Relaxed structures: F-43m GaP(100) on Fm-3m HoN(100)

4 cells of GaP(100) on 5 of HoN(100), with [01-1] along [01-3]; the film is strained by −0.3% and −0.3% in the plane and +0.3% along its normal. The learned potential PET-MAD placed the film on the substrate, for up to three pairs of terminations. DFT then relaxed up to 6 Å on each side of the interface, with the rest of the substrate held and the rest of the film rigid, and the same atoms of each slab alone.

The interface (28 Ga, 50 Ho, 50 N and 28 P atoms), relaxed in r2SCAN+rVV10:
156
Lattice="3.4255 6.8509 0 -6.8509 3.4255 0 0 0 56" pbc="T T F"
Ho -1.713 1.711 7.308
Ho -5.138 5.136 7.308
Ho -1.713 5.136 7.308
Ho 1.713 5.136 7.308
Ho -1.713 8.562 7.308
N -3.43 3.423 7.35
N -0.004 3.423 7.35
N -3.43 6.848 7.35
N -0.004 6.848 7.35
N 3.421 6.848 7.35
N -1.717 1.713 9.685
Ho -6.849 3.425 9.703
Ho -3.423 3.425 9.703
Ho 0.002 3.425 9.703
N -5.142 5.138 9.685
N -1.717 5.138 9.685
N 1.709 5.138 9.685
Ho -3.423 6.851 9.703
Ho 0.002 6.851 9.703
N -1.717 8.563 9.685
N 0 0 12.172
Ho -1.713 1.713 12.172
N -3.425 3.425 12.172
N 0 3.425 12.172
Ho -5.138 5.138 12.172
Ho -1.713 5.138 12.172
Ho 1.713 5.138 12.172
N -3.425 6.851 12.172
N 0 6.851 12.172
Ho -1.713 8.564 12.172
Ho 0 0 14.594
N -1.713 1.713 14.594
Ho -3.425 3.425 14.594
Ho 0 3.425 14.594
N -5.138 5.138 14.594
N -1.713 5.138 14.594
N 1.713 5.138 14.594
Ho -3.425 6.851 14.594
Ho 0 6.851 14.594
N -1.713 8.564 14.594
N 0 0 17.017
Ho -1.713 1.713 17.017
N -3.425 3.425 17.017
N 0 3.425 17.017
Ho -5.138 5.138 17.017
Ho -1.713 5.138 17.017
Ho 1.713 5.138 17.017
N -3.425 6.851 17.017
N 0 6.851 17.017
Ho -1.713 8.564 17.017
Ho 0 0 19.439
N -1.713 1.713 19.439
Ho -3.425 3.425 19.439
Ho 0 3.425 19.439
N -5.138 5.138 19.439
N -1.713 5.138 19.439
N 1.713 5.138 19.439
Ho -3.425 6.851 19.439
Ho 0 6.851 19.439
N -1.713 8.564 19.439
N 0 0 21.861
Ho -1.713 1.713 21.861
N -3.425 3.425 21.861
N 0 3.425 21.861
Ho -5.138 5.138 21.861
Ho -1.713 5.138 21.861
Ho 1.713 5.138 21.861
N -3.425 6.851 21.861
N 0 6.851 21.861
Ho -1.713 8.564 21.861
Ho 0 0 24.283
N -1.713 1.713 24.283
Ho -3.425 3.425 24.283
Ho 0 3.425 24.283
N -5.138 5.138 24.283
N -1.713 5.138 24.283
N 1.713 5.138 24.283
Ho -3.425 6.851 24.283
Ho 0 6.851 24.283
N -1.713 8.564 24.283
Ho -1.712 1.712 26.694
N -6.813 3.43 26.734
N -3.464 3.421 26.733
N 0.026 3.401 26.714
Ho -5.141 5.118 26.731
Ho 1.747 5.114 26.677
Ho -1.746 5.163 26.676
N -0.025 6.875 26.714
Ho -1.71 8.585 26.73
N -3.425 6.851 26.754
N -1.677 5.077 28.905
N 1.677 5.2 28.906
N -1.712 1.713 28.971
Ho -0.05 3.511 29.026
Ho 0.05 6.765 29.027
Ho -3.308 3.417 29.19
N -5.108 5.155 29.242
Ho -3.424 6.852 29.209
Ho 3.309 6.86 29.192
N -1.74 8.548 29.243
Ga -5.403 5.427 31.171
Ga -1.44 8.278 31.172
P 1.876 4.194 31.869
P -1.857 6.084 31.869
P -3.357 2.907 32.05
P -0.06 0.524 32.052
Ga 0.01 5.142 33.172
Ga -1.708 1.717 33.332
Ga -5.132 3.428 33.55
Ga -3.417 6.852 33.472
P -0.827 3.457 34.67
P 0.843 6.827 34.672
P -4.267 5.158 34.846
P -2.569 8.549 34.846
Ga 0.838 2.599 36.127
Ga -2.525 4.267 36.122
Ga 2.541 6.014 36.122
Ga -0.823 7.684 36.127
P 0.008 0.859 37.495
P -3.418 2.572 37.495
P 1.721 4.285 37.495
P -1.705 5.997 37.495
Ga -1.705 1.716 38.858
Ga -5.13 3.428 38.858
Ga 0.008 5.141 38.858
Ga -3.418 6.854 38.858
P -0.848 3.428 40.22
P -4.274 5.141 40.22
P 0.864 6.854 40.22
P -2.561 8.566 40.22
Ga 0.864 2.572 41.583
Ga -2.561 4.285 41.583
Ga 2.577 5.997 41.583
Ga -0.848 7.71 41.583
P 0.008 0.859 42.946
P -3.418 2.572 42.946
P 1.721 4.285 42.946
P -1.705 5.997 42.946
Ga -1.701 1.72 44.306
Ga -5.128 3.433 44.311
Ga 0.011 5.146 44.311
Ga -3.414 6.858 44.306
P -0.85 3.428 45.661
P -4.271 5.15 45.662
P 0.867 6.863 45.662
P -2.563 8.566 45.661
Ga 0.866 2.578 47.05
Ga -0.846 7.716 47.05
Ga -2.558 4.291 47.051
Ga 2.58 6.003 47.051
P 0.239 0.753 48.501
P -3.647 2.693 48.499
P 1.491 4.406 48.499
P -1.473 5.891 48.501
Ga -1.705 1.72 48.642
Ga -3.418 6.859 48.642

The strained slab of F-43m GaP(100) alone (28 Ga and 28 P atoms), relaxed in r2SCAN+rVV10:
56
Lattice="3.4255 6.8509 0 -6.8509 3.4255 0 0 0 30.24" pbc="T T F"
Ga 0.866 2.573 6.624
Ga -0.847 7.711 6.624
P -0.112 0.618 6.818
P -3.295 2.815 6.818
P 1.843 4.528 6.818
P -1.825 5.756 6.818
Ga -1.704 1.717 8.275
Ga -5.129 3.429 8.275
Ga 0.009 5.142 8.275
Ga -3.416 6.855 8.275
P -0.846 3.429 9.661
P -4.274 5.143 9.661
P 0.864 6.855 9.661
P -2.558 8.567 9.661
Ga 0.865 2.572 11.028
Ga -2.56 4.285 11.025
Ga 2.578 5.998 11.025
Ga -0.847 7.71 11.028
P 0.009 0.86 12.393
P -3.417 2.572 12.393
P 1.722 4.285 12.393
P -1.704 5.998 12.393
Ga -1.704 1.716 13.756
Ga -5.129 3.429 13.756
Ga 0.009 5.142 13.756
Ga -3.417 6.854 13.756
P -0.848 3.429 15.119
P -4.273 5.142 15.119
P 0.865 6.854 15.119
P -2.56 8.567 15.119
Ga 0.865 2.572 16.482
Ga -2.56 4.285 16.482
Ga 2.578 5.998 16.482
Ga -0.847 7.711 16.482
P 0.009 0.86 17.844
P -3.417 2.572 17.844
P 1.722 4.285 17.844
P -1.704 5.998 17.844
Ga -1.7 1.72 19.204
Ga -5.127 3.434 19.21
Ga 0.012 5.146 19.21
Ga -3.413 6.858 19.204
P -0.849 3.429 20.559
P -4.27 5.151 20.56
P 0.868 6.864 20.56
P -2.562 8.567 20.559
Ga 0.867 2.579 21.948
Ga -2.557 4.291 21.949
Ga 2.581 6.004 21.949
Ga -0.845 7.717 21.948
P 0.24 0.754 23.399
P -3.646 2.694 23.398
P 1.492 4.406 23.398
P -1.473 5.892 23.399
Ga -1.704 1.721 23.54
Ga -3.417 6.859 23.54

The interface (28 Ga, 50 Ho, 50 N and 28 P atoms), relaxed in r2SCAN+rVV10:
156
Lattice="3.4255 6.8509 0 -6.8509 3.4255 0 0 0 57.6" pbc="T T F"
Ho -1.713 1.711 6.849
Ho -5.138 5.136 6.849
Ho -1.713 5.136 6.849
Ho 1.713 5.136 6.849
Ho -1.713 8.562 6.849
N -3.43 3.423 6.891
N -0.004 3.423 6.891
N -3.43 6.848 6.891
N -0.004 6.848 6.891
N 3.421 6.848 6.891
N -1.717 1.713 9.226
Ho -6.849 3.425 9.244
Ho -3.423 3.425 9.244
Ho 0.002 3.425 9.244
N -5.142 5.138 9.226
N -1.717 5.138 9.226
N 1.709 5.138 9.226
Ho -3.423 6.851 9.244
Ho 0.002 6.851 9.244
N -1.717 8.563 9.226
N 0 0 11.713
Ho -1.713 1.713 11.713
N -3.425 3.425 11.713
N 0 3.425 11.713
Ho -5.138 5.138 11.713
Ho -1.713 5.138 11.713
Ho 1.713 5.138 11.713
N -3.425 6.851 11.713
N 0 6.851 11.713
Ho -1.713 8.564 11.713
Ho 0 0 14.135
N -1.713 1.713 14.135
Ho -3.425 3.425 14.135
Ho 0 3.425 14.135
N -5.138 5.138 14.135
N -1.713 5.138 14.135
N 1.713 5.138 14.135
Ho -3.425 6.851 14.135
Ho 0 6.851 14.135
N -1.713 8.564 14.135
N 0 0 16.557
Ho -1.713 1.713 16.557
N -3.425 3.425 16.557
N 0 3.425 16.557
Ho -5.138 5.138 16.557
Ho -1.713 5.138 16.557
Ho 1.713 5.138 16.557
N -3.425 6.851 16.557
N 0 6.851 16.557
Ho -1.713 8.564 16.557
Ho 0 0 18.979
N -1.713 1.713 18.979
Ho -3.425 3.425 18.979
Ho 0 3.425 18.979
N -5.138 5.138 18.979
N -1.713 5.138 18.979
N 1.713 5.138 18.979
Ho -3.425 6.851 18.979
Ho 0 6.851 18.979
N -1.713 8.564 18.979
N 0 0 21.401
Ho -1.713 1.713 21.401
N -3.425 3.425 21.401
N 0 3.425 21.401
Ho -5.138 5.138 21.401
Ho -1.713 5.138 21.401
Ho 1.713 5.138 21.401
N -3.425 6.851 21.401
N 0 6.851 21.401
Ho -1.713 8.564 21.401
Ho 0 0 23.824
N -1.713 1.713 23.824
Ho -3.425 3.425 23.824
Ho 0 3.425 23.824
N -5.138 5.138 23.824
N -1.713 5.138 23.824
N 1.713 5.138 23.824
Ho -3.425 6.851 23.824
Ho 0 6.851 23.824
N -1.713 8.564 23.824
Ho -1.724 1.698 26.245
N -3.414 3.421 26.237
Ho -5.122 5.144 26.238
Ho -1.687 5.129 26.244
Ho -1.706 8.568 26.234
N 0.02 3.442 26.286
Ho 1.717 5.136 26.252
N -3.442 6.843 26.268
N 0.017 6.84 26.277
N -3.428 10.255 26.26
N -1.631 1.69 28.508
N -1.751 8.521 28.485
Ho -6.779 3.461 28.62
Ho -3.409 3.451 28.65
N -5.13 5.09 28.551
N -1.71 5.136 28.566
Ho -3.344 6.769 28.634
Ho -0.046 3.358 28.654
N 1.687 5.127 28.652
Ho -0.053 6.944 28.706
P 1.944 5.033 30.355
P -3.471 1.926 31.031
Ga 0.658 4.738 32.383
Ga -4.018 7.036 32.41
Ga -1.919 1.643 32.615
Ga -4.694 2.928 32.618
P -4.154 4.946 33.623
P -0.665 3.247 33.683
P 0.985 6.587 33.805
P -2.533 8.274 33.788
Ga -2.436 4.085 35.039
Ga 0.995 2.304 35.081
Ga -0.751 7.466 35.119
Ga 2.687 5.768 35.184
P 0.134 0.635 36.495
P -3.294 2.36 36.45
P 1.827 4.02 36.486
P -1.594 5.753 36.474
Ga -1.588 1.479 37.844
Ga -5.014 3.192 37.844
Ga 0.125 4.905 37.844
Ga -3.301 6.617 37.844
P -0.732 3.192 39.207
P -4.157 4.904 39.207
P 0.981 6.617 39.207
P -2.444 8.33 39.207
Ga 0.981 2.335 40.57
Ga -2.444 4.048 40.57
Ga 2.694 5.761 40.57
Ga -0.732 7.474 40.57
P 0.125 0.623 41.932
P -3.301 2.335 41.932
P 1.837 4.048 41.932
P -1.588 5.761 41.932
Ga -1.588 1.479 43.295
Ga -5.014 3.192 43.295
Ga 0.125 4.905 43.295
Ga -3.301 6.617 43.295
P -4.158 4.904 44.635
P 0.98 6.617 44.635
P -0.735 3.194 44.665
P -2.448 8.332 44.665
Ga 1.004 2.328 46.007
Ga -2.468 4.064 46.015
Ga 2.67 5.776 46.015
Ga -0.709 7.466 46.007
P 0.127 0.629 47.392
P -3.297 2.332 47.394
P 1.841 4.045 47.394
P -1.585 5.767 47.392
Ga -1.377 1.892 48.688
Ga -5.214 2.785 48.679
Ga -0.075 4.498 48.679
Ga -3.09 7.03 48.688
P -0.786 3.231 50.375
P -2.498 8.369 50.375

The strained slab of F-43m GaP(100) alone (28 Ga and 28 P atoms), relaxed in r2SCAN+rVV10:
56
Lattice="3.4255 6.8509 0 -6.8509 3.4255 0 0 0 33.6" pbc="T T F"
P -3.179 2.239 6.973
P 1.96 3.952 6.974
Ga -1.892 1.601 8.663
Ga -4.461 2.886 8.664
Ga 0.677 4.598 8.665
Ga -3.604 6.739 8.665
P -0.608 3.099 9.96
P -4.034 4.812 9.96
P 1.105 6.525 9.96
P -2.321 8.239 9.96
Ga 1.097 2.229 11.344
Ga -2.313 3.972 11.344
Ga 2.825 5.684 11.345
Ga -0.616 7.367 11.344
P 0.248 0.532 12.716
P -3.178 2.244 12.704
P 1.96 3.957 12.705
P -1.465 5.67 12.716
Ga -1.465 1.389 14.076
Ga -4.89 3.102 14.076
Ga 0.248 4.815 14.076
Ga -3.178 6.527 14.076
P -0.609 3.102 15.438
P -4.034 4.815 15.438
P 1.104 6.527 15.438
P -2.321 8.24 15.438
Ga 1.104 2.245 16.801
Ga -2.321 3.958 16.801
Ga 2.817 5.671 16.801
Ga -0.609 7.384 16.801
P 0.248 0.533 18.164
P -3.178 2.245 18.164
P 1.961 3.958 18.164
P -1.465 5.671 18.164
Ga -1.465 1.389 19.527
Ga -4.89 3.102 19.527
Ga 0.248 4.815 19.527
Ga -3.178 6.527 19.527
P -0.612 3.104 20.897
P -4.035 4.814 20.867
P 1.104 6.527 20.867
P -2.324 8.242 20.897
Ga -2.345 3.974 22.247
Ga -5.724 5.663 22.239
Ga 2.793 5.686 22.247
Ga -0.585 7.376 22.239
P 0.251 0.539 23.624
P -3.174 2.242 23.626
P 1.964 3.955 23.626
P -1.462 5.677 23.624
Ga -1.254 1.802 24.92
Ga -5.09 2.695 24.91
Ga 0.048 4.408 24.91
Ga -2.967 6.94 24.92
P -0.663 3.141 26.607
P -2.375 8.279 26.607
